Relaxed surfaces of AlTeI (Pnnm)

Miller indices refer to the conventional cell with roughly a = 6.1 Å, b = 18.1 Å, c = 4.2 Å. A slab's termination, or an adsorbate's site, needn't be the most stable one. Unless it was free, the lattice is the bulk crystal's, which may come from another functional.

A (010) slab (4 Al, 4 I and 4 Te atoms), relaxed in r2SCAN:
12
Lattice="4.1895 0 0 0 6.1078 0 0 0 29.8052" pbc="T T F"
I 2.095 4.437 7.103
Te 0 1.307 9.053
Al 2.095 5.76 9.218
Al 0 2.708 11.3
Te 2.095 4.361 11.469
I 0 1.37 13.407
I 0 4.738 16.398
Te 2.095 1.747 18.336
Al 0 3.4 18.505
Al 2.095 0.347 20.587
Te 0 4.801 20.752
I 2.095 1.67 22.702
